Relaxed structures: P63/mmc NiSb(10-11) on F-43m InP(100)

3 cells of NiSb(10-11) on 4 of InP(100), with [01-1-1] along [01-1]; the film is strained by +0.2% and −3.9% in the plane and +1.8% along its normal. The learned potential PET-MAD placed the film on the substrate, for up to three pairs of terminations. DFT then relaxed up to 6 Å on each side of the interface, with the rest of the substrate held and the rest of the film rigid, and the same atoms of each slab alone.

The interface (32 In, 30 Ni, 32 P and 30 Sb atoms), relaxed in r2SCAN+rVV10:
124
Lattice="0 8.3241 0 -8.3241 0 0 0 0 50.4" pbc="T T F"
In -0.001 0.005 7.306
In -4.163 4.167 7.306
P -4.161 1.784 7.511
P 0.001 2.387 7.513
P -8.323 5.946 7.511
P -4.161 6.549 7.513
In -6.242 2.08 9.066
In -2.084 2.08 9.067
In -6.247 6.242 9.067
In -2.08 6.242 9.066
P -6.236 4.16 10.555
P -2.088 4.161 10.554
P -6.25 8.323 10.554
P -2.074 8.322 10.555
In -4.162 0 12.018
In 0 0 12.018
In -4.162 4.162 12.018
In 0 4.162 12.018
P -4.162 2.081 13.489
P 0 2.081 13.489
P -4.162 6.243 13.489
P 0 6.243 13.489
In -6.243 2.081 14.961
In -2.081 2.081 14.961
In -6.243 6.243 14.961
In -2.081 6.243 14.961
P -6.243 0 16.432
P -2.081 0 16.432
P -6.243 4.162 16.432
P -2.081 4.162 16.432
In -4.162 0 17.904
In 0 0 17.904
In -4.162 4.162 17.904
In 0 4.162 17.904
P -4.162 2.081 19.375
P 0 2.081 19.375
P -4.162 6.243 19.375
P 0 6.243 19.375
In -6.243 2.081 20.847
In -2.081 2.081 20.847
In -6.243 6.243 20.847
In -2.081 6.243 20.847
P -6.243 0 22.318
P -2.081 0 22.318
P -6.243 4.162 22.318
P -2.081 4.162 22.318
In -4.162 0 23.79
In 0 0 23.79
In -4.162 4.162 23.79
In 0 4.162 23.79
P -0.014 2.101 25.18
P -4.213 2.063 25.265
P -8.29 6.216 25.319
P -4.151 6.271 25.282
In -2.059 1.976 26.631
In -6.344 2.111 26.712
In -2.079 6.258 26.787
In -6.192 6.386 26.84
P -2.075 4.039 28.14
P -2.031 0.021 28.25
P -5.453 4.191 28.174
P -6.774 0.114 28.3
In -4.358 0.964 29.039
In -7.969 3.923 29.003
Ni -3.747 3.656 29.534
Ni -0.333 0.204 29.697
Ni -5.995 5.42 29.944
Sb -7.24 1.721 31.18
Sb -1.851 4.463 31.244
Sb -4.479 7.149 31.163
Sb -7.684 6.786 31.39
Ni -4.639 1.468 31.51
Ni -7.591 4.262 31.547
Ni -1.87 6.983 31.532
Sb -2.111 1.15 31.558
Sb -5.026 3.953 31.735
Ni -0.673 2.752 32.85
Ni -6.176 8.291 32.803
Ni -3.448 5.582 32.923
Sb -4.613 1.549 34.074
Sb -7.439 4.338 34.096
Sb -1.839 7.132 34.073
Ni -7.644 6.867 34.231
Ni -2.072 1.321 34.299
Ni -4.876 4.108 34.337
Sb -7.851 1.085 34.462
Sb -2.333 3.869 34.509
Sb -5.121 6.661 34.509
Ni -6.313 2.658 35.729
Ni -0.763 5.433 35.729
Ni -3.538 8.207 35.729
Sb -1.964 1.457 36.93
Sb -4.739 4.232 36.93
Sb -7.513 7.006 36.93
Ni -7.756 1.214 37.165
Ni -2.207 3.989 37.165
Ni -4.981 6.763 37.165
Sb -5.225 0.971 37.401
Sb -7.999 3.746 37.401
Sb -2.45 6.521 37.401
Ni -3.642 2.554 38.581
Ni -6.417 5.329 38.581
Ni -0.867 8.104 38.581
Sb -7.622 1.349 39.826
Sb -2.073 4.124 39.826
Sb -4.848 6.898 39.826
Ni -5.075 1.121 40.026
Ni -7.849 3.896 40.026
Ni -2.3 6.671 40.026
Sb -2.551 0.87 40.223
Sb -5.326 3.645 40.223
Sb -8.101 6.419 40.223
Ni -0.96 2.465 41.455
Ni -3.735 5.239 41.455
Ni -6.51 8.014 41.455
Ni -2.458 0.956 42.69
Sb -4.93 1.258 42.703
Ni -5.232 3.73 42.69
Sb -7.705 4.032 42.703
Ni -8.007 6.505 42.69
Sb -2.156 6.807 42.703
Sb -8.259 0.712 43.176
Sb -2.71 3.486 43.176
Sb -5.485 6.261 43.176

The strained slab of P63/mmc NiSb(10-11) alone (30 Ni and 30 Sb atoms), relaxed in r2SCAN+rVV10:
60
Lattice="0 8.3241 0 -8.3241 0 0 0 0 25.92" pbc="T T F"
Ni -0.487 0.198 6.509
Ni -3.261 2.973 6.509
Ni -6.035 5.747 6.509
Sb -7.198 1.811 7.305
Sb -1.648 4.586 7.306
Sb -4.423 7.36 7.306
Sb -2.207 1.252 7.839
Ni -4.729 1.504 7.826
Sb -4.982 4.027 7.84
Ni -7.504 4.279 7.826
Sb -7.756 6.802 7.839
Ni -1.955 7.054 7.826
Ni -6.189 0.047 9.094
Ni -0.639 2.821 9.094
Ni -3.414 5.596 9.094
Sb -4.623 1.612 10.342
Sb -7.397 4.387 10.342
Sb -1.848 7.162 10.342
Ni -2.077 1.383 10.504
Ni -4.852 4.158 10.505
Ni -7.627 6.932 10.504
Sb -7.854 1.156 10.704
Sb -2.304 3.93 10.704
Sb -5.079 6.705 10.704
Ni -6.291 2.719 11.953
Ni -0.742 5.493 11.953
Ni -3.516 8.268 11.953
Sb -1.942 1.518 13.154
Sb -4.717 4.293 13.154
Sb -7.492 7.067 13.154
Ni -7.734 1.275 13.39
Ni -2.185 4.05 13.39
Ni -4.96 6.824 13.39
Sb -5.203 1.032 13.626
Sb -7.978 3.807 13.626
Sb -2.428 6.582 13.626
Ni -3.62 2.615 14.805
Ni -6.395 5.39 14.805
Ni -0.846 8.165 14.805
Sb -7.601 1.41 16.05
Sb -2.051 4.184 16.05
Sb -4.826 6.959 16.05
Ni -5.053 1.182 16.251
Ni -7.828 3.957 16.251
Ni -2.278 6.731 16.251
Sb -2.53 0.931 16.447
Sb -5.304 3.705 16.447
Sb -8.079 6.48 16.447
Ni -0.938 2.525 17.679
Ni -3.713 5.3 17.679
Ni -6.488 8.075 17.679
Ni -2.436 1.016 18.915
Sb -4.909 1.318 18.927
Ni -5.211 3.791 18.915
Sb -7.683 4.093 18.927
Ni -7.985 6.566 18.915
Sb -2.134 6.868 18.927
Sb -8.238 0.772 19.401
Sb -2.688 3.547 19.401
Sb -5.463 6.322 19.401

The interface (32 In, 30 Ni, 32 P and 30 Sb atoms), relaxed in r2SCAN+rVV10:
124
Lattice="0 8.3241 0 -8.3241 0 0 0 0 50.4" pbc="T T F"
P -4.158 2.026 6.622
P -8.32 6.188 6.622
In -5.768 2.087 8.444
In -1.606 6.25 8.444
In -2.56 2.091 8.454
In -6.722 6.253 8.454
P -6.248 0.008 9.856
P -2.081 0.005 9.852
P -6.243 4.167 9.852
P -2.086 4.17 9.856
In -0.002 4.137 11.347
In -4.164 8.3 11.347
In -0.003 0.025 11.351
In -4.165 4.187 11.351
P -4.162 2.081 12.815
P 0 2.081 12.815
P -4.162 6.243 12.815
P 0 6.243 12.815
In -6.243 2.081 14.287
In -2.081 2.081 14.287
In -6.243 6.243 14.287
In -2.081 6.243 14.287
P -6.243 0 15.758
P -2.081 0 15.758
P -6.243 4.162 15.758
P -2.081 4.162 15.758
In -4.162 0 17.23
In 0 0 17.23
In -4.162 4.162 17.23
In 0 4.162 17.23
P -4.162 2.081 18.701
P 0 2.081 18.701
P -4.162 6.243 18.701
P 0 6.243 18.701
In -6.243 2.081 20.173
In -2.081 2.081 20.173
In -6.243 6.243 20.173
In -2.081 6.243 20.173
P -6.243 0 21.644
P -2.081 0 21.644
P -6.243 4.162 21.644
P -2.081 4.162 21.644
In -4.162 0 23.116
In 0 0 23.116
In -4.162 4.162 23.116
In 0 4.162 23.116
P -4.162 2.081 24.587
P 0 2.081 24.587
P -4.162 6.243 24.587
P 0 6.243 24.587
In -2.065 2.038 25.966
In -2.109 6.284 26.02
In -6.223 6.195 26.128
In -6.253 2.123 26.171
P -2.055 4.128 27.333
P -2.248 0.042 27.456
P -6.269 8.284 27.573
P -6.152 4.168 27.83
In -0.142 0.108 28.86
In -0.239 4.963 28.933
In -3.86 3.508 29.089
In -4.254 8.112 29.167
P -8.21 2.564 29.972
P -2.889 5.879 30.006
Ni -6.436 3.848 30.213
Ni -0.959 6.775 30.657
Ni -3.68 1.578 30.81
Sb -5.026 5.681 31.694
Sb -7.672 0.102 31.863
Sb -2.047 3.011 31.86
Ni -5.137 8.261 32.043
Ni -7.848 2.694 32.133
Ni -2.447 5.538 32.183
Sb -5.383 2.493 32.287
Sb -8.16 5.248 32.344
Sb -2.584 8.101 32.256
Ni -1.022 1.275 33.55
Ni -3.891 4.084 33.524
Ni -6.545 6.794 33.539
Sb -4.995 0.079 34.694
Sb -7.765 2.855 34.748
Sb -2.243 5.634 34.731
Ni -5.226 2.61 35.005
Ni -8.032 5.399 34.993
Ni -2.473 8.181 34.983
Sb -2.697 2.406 35.154
Sb -5.489 5.152 35.198
Sb -8.249 7.923 35.172
Ni -6.683 1.168 36.398
Ni -1.134 3.943 36.398
Ni -3.908 6.717 36.398
Sb -5.109 2.742 37.6
Sb -7.884 5.516 37.6
Sb -2.334 8.291 37.6
Ni -2.577 2.499 37.835
Ni -5.352 5.273 37.835
Ni -8.127 8.048 37.835
Sb -0.046 2.256 38.071
Sb -2.82 5.031 38.071
Sb -5.595 7.806 38.071
Ni -4.013 1.065 39.25
Ni -6.787 3.839 39.25
Ni -1.238 6.614 39.25
Sb -2.443 2.634 40.496
Sb -5.218 5.408 40.496
Sb -7.993 8.183 40.496
Ni -8.22 2.406 40.696
Ni -2.67 5.181 40.696
Ni -5.445 7.955 40.696
Sb -5.696 2.155 40.892
Sb -0.147 4.929 40.892
Sb -2.922 7.704 40.892
Ni -1.33 0.975 42.125
Ni -4.105 3.749 42.125
Ni -6.88 6.524 42.125
Ni -5.603 2.24 43.36
Sb -8.075 2.542 43.372
Ni -0.053 5.015 43.36
Sb -2.526 5.317 43.372
Ni -2.828 7.79 43.36
Sb -5.301 8.092 43.372
Sb -3.08 1.996 43.846
Sb -5.855 4.771 43.846
Sb -0.306 7.546 43.846

The interface (32 In, 30 Ni, 32 P and 30 Sb atoms), relaxed in r2SCAN+rVV10:
124
Lattice="0 8.3241 0 -8.3241 0 0 0 0 51.2" pbc="T T F"
P -4.158 2.026 6.709
P -8.32 6.188 6.709
In -5.768 2.087 8.531
In -2.56 2.091 8.542
In -1.606 6.25 8.531
In -6.722 6.253 8.542
P -6.248 0.008 9.943
P -2.081 0.005 9.94
P -6.243 4.167 9.94
P -2.086 4.17 9.943
In -0.003 0.025 11.438
In -0.002 4.137 11.434
In -4.165 4.187 11.438
In -4.164 8.3 11.434
P -4.162 2.081 12.902
P 0 2.081 12.902
P -4.162 6.243 12.902
P 0 6.243 12.902
In -6.243 2.081 14.374
In -2.081 2.081 14.374
In -6.243 6.243 14.374
In -2.081 6.243 14.374
P -6.243 0 15.845
P -2.081 0 15.845
P -6.243 4.162 15.845
P -2.081 4.162 15.845
In -4.162 0 17.317
In 0 0 17.317
In -4.162 4.162 17.317
In 0 4.162 17.317
P -4.162 2.081 18.788
P 0 2.081 18.788
P -4.162 6.243 18.788
P 0 6.243 18.788
In -6.243 2.081 20.26
In -2.081 2.081 20.26
In -6.243 6.243 20.26
In -2.081 6.243 20.26
P -6.243 0 21.732
P -2.081 0 21.732
P -6.243 4.162 21.732
P -2.081 4.162 21.732
In -4.162 0 23.203
In 0 0 23.203
In -4.162 4.162 23.203
In 0 4.162 23.203
P -4.162 2.081 24.674
P 0 2.081 24.674
P -4.162 6.243 24.674
P 0 6.243 24.674
In -6.27 2.114 26.14
In -2.067 2.085 26.128
In -2.093 6.217 26.145
In -6.22 6.233 26.178
P -6.312 0.038 27.621
P -2.133 0.001 27.59
P -6.119 4.14 27.639
P -2.064 4.136 27.636
In -8.268 4.297 29.032
In -4.206 0.138 29.094
In -0.094 8.307 29.099
In -4.024 3.853 29.279
P -4.735 6.201 30.114
P -7.585 2.171 30.419
Sb -0.132 6.287 31.34
Sb -2.943 0.856 31.614
Ni -0.301 0.636 31.703
Ni -3.29 3.317 31.872
Sb -5.793 3.507 31.874
Ni -5.947 6.041 31.944
Sb -3.306 5.771 32.123
Sb -6.181 0.167 32.334
Sb -0.866 3.15 32.253
Ni -1.832 7.432 33.191
Ni -4.662 1.82 33.37
Ni -7.517 4.693 33.35
Sb -0.32 0.637 34.494
Sb -3.127 3.414 34.625
Sb -5.877 6.205 34.565
Ni -0.572 3.158 34.806
Ni -3.321 6.001 34.801
Ni -6.112 0.416 34.886
Sb -3.542 0.178 35.019
Sb -0.808 5.743 35.021
Sb -6.373 2.954 35.053
Ni -4.788 4.537 36.238
Ni -7.573 7.296 36.24
Ni -2.003 1.742 36.258
Sb -5.983 0.56 37.442
Sb -0.434 3.334 37.442
Sb -3.208 6.109 37.442
Ni -3.451 0.317 37.678
Ni -6.226 3.091 37.678
Ni -0.676 5.866 37.678
Sb -0.919 0.074 37.914
Sb -3.694 2.849 37.914
Sb -6.469 5.623 37.914
Ni -7.669 1.648 39.115
Ni -2.12 4.423 39.115
Ni -4.894 7.198 39.115
Sb -3.319 0.449 40.324
Sb -6.094 3.224 40.324
Sb -0.544 5.999 40.324
Ni -0.784 0.209 40.544
Ni -3.559 2.983 40.544
Ni -6.333 5.758 40.544
Sb -1.019 2.749 40.732
Sb -3.794 5.524 40.732
Sb -6.568 8.299 40.732
Ni -4.994 1.552 41.959
Ni -7.768 4.327 41.959
Ni -2.219 7.101 41.959
Sb -0.64 0.347 43.192
Sb -3.415 3.122 43.192
Sb -6.189 5.897 43.192
Ni -6.439 0.097 43.262
Ni -0.889 2.871 43.262
Ni -3.664 5.646 43.262
Sb -6.751 2.562 43.738
Sb -1.202 5.336 43.738
Sb -3.976 8.111 43.738
Ni -2.375 1.389 44.549
Ni -5.149 4.164 44.549
Ni -7.924 6.938 44.549

The strained slab of P63/mmc NiSb(10-11) alone (30 Ni and 30 Sb atoms), relaxed in r2SCAN+rVV10:
60
Lattice="0 8.3241 0 -8.3241 0 0 0 0 25.92" pbc="T T F"
Sb -2.885 0.855 6.535
Sb -5.66 3.63 6.535
Sb -0.11 6.404 6.535
Sb -6.208 0.306 6.948
Sb -0.659 3.081 6.948
Sb -3.434 5.855 6.948
Ni -0.36 0.606 7.023
Ni -3.134 3.38 7.023
Ni -5.909 6.155 7.023
Ni -4.654 1.861 8.215
Ni -7.428 4.636 8.215
Ni -1.879 7.411 8.215
Sb -0.306 0.659 9.484
Sb -3.081 3.434 9.484
Sb -5.856 6.209 9.484
Ni -6.1 0.415 9.641
Ni -0.55 3.19 9.641
Ni -3.325 5.965 9.641
Sb -3.543 0.197 9.83
Sb -6.318 2.972 9.83
Sb -0.769 5.746 9.83
Ni -1.988 1.753 11.119
Ni -4.763 4.527 11.119
Ni -7.537 7.302 11.119
Sb -5.959 0.555 12.294
Sb -0.41 3.33 12.294
Sb -3.185 6.105 12.294
Ni -3.428 0.312 12.53
Ni -6.202 3.087 12.53
Ni -0.653 5.862 12.53
Sb -0.896 0.07 12.766
Sb -3.671 2.844 12.766
Sb -6.445 5.619 12.766
Ni -7.646 1.644 13.967
Ni -2.096 4.419 13.967
Ni -4.871 7.193 13.967
Sb -3.296 0.445 15.176
Sb -6.07 3.22 15.176
Sb -0.521 5.995 15.176
Ni -0.761 0.204 15.396
Ni -3.535 2.979 15.396
Ni -6.31 5.754 15.396
Sb -0.995 2.745 15.584
Sb -3.77 5.52 15.584
Sb -6.545 8.294 15.584
Ni -4.97 1.548 16.811
Ni -7.745 4.322 16.811
Ni -2.196 7.097 16.811
Sb -0.617 0.343 18.044
Sb -3.391 3.118 18.044
Sb -6.166 5.892 18.044
Ni -6.415 0.092 18.114
Ni -0.866 2.867 18.114
Ni -3.64 5.642 18.114
Sb -6.728 2.557 18.591
Sb -1.178 5.332 18.591
Sb -3.953 8.107 18.591
Ni -2.351 1.385 19.401
Ni -5.126 4.16 19.401
Ni -7.901 6.934 19.401
